Relaxed surfaces of CuSbAs2 (I-42d)

Miller indices refer to the conventional cell with roughly a = 5.8 Å, c = 11.8 Å. A slab's termination, or an adsorbate's site, needn't be the most stable one. Unless it was free, the lattice is the bulk crystal's, which may come from another functional.

A (112) slab with H added as an adsorbate (As12Cu6HSb6), relaxed in RPBE with the first 16 atoms held:
25
Lattice="7.2668 0 0 0 8.3356 0 0 0 22.1088" pbc="T T F"
Sb 7.238 0.029 5.635
Sb 3.604 2.054 5.635
Cu 7.249 4.082 6.51
Cu 3.616 6.338 6.51
As 2.37 4.283 6.627
As 6.004 6.137 6.627
As 2.36 0.002 6.891
As 5.993 2.082 6.891
Cu 2.486 0 9.304
Cu 6.119 2.084 9.304
Sb 2.486 4.168 9.304
Sb 6.119 6.252 9.304
As 4.797 0.179 10.011
As 1.164 1.904 10.011
As 5.003 3.988 10.305
As 1.37 6.431 10.305
Sb 4.956 0.092 12.709
Sb 1.293 2.212 12.696
Cu 4.927 4.158 12.717
Cu 1.242 6.413 12.727
As 7.209 4.478 13.197
As 3.615 6.167 13.34
As 0.157 0.012 13.774
As 3.782 2.276 13.755
H 3.714 6.43 14.853

A (112) slab with H added as an adsorbate (As12Cu6HSb6), relaxed in RPBE with the first 16 atoms held:
25
Lattice="7.2668 0 0 0 8.3356 0 0 0 22.1088" pbc="T T F"
Sb 7.238 0.029 5.635
Sb 3.604 2.054 5.635
Cu 7.249 4.082 6.51
Cu 3.616 6.338 6.51
As 2.37 4.283 6.627
As 6.004 6.137 6.627
As 2.36 0.002 6.891
As 5.993 2.082 6.891
Cu 2.486 0 9.304
Cu 6.119 2.084 9.304
Sb 2.486 4.168 9.304
Sb 6.119 6.252 9.304
As 4.797 0.179 10.011
As 1.164 1.904 10.011
As 5.003 3.988 10.305
As 1.37 6.431 10.305
H 3.987 5.643 12.326
Sb 4.891 0.16 12.729
Sb 1.256 2.276 12.686
Cu 5.017 4.084 12.7
Cu 1.237 6.541 12.736
As 7.246 4.569 13.233
As 3.538 6.381 13.653
As 0.097 0.106 13.788
As 3.737 2.34 13.776
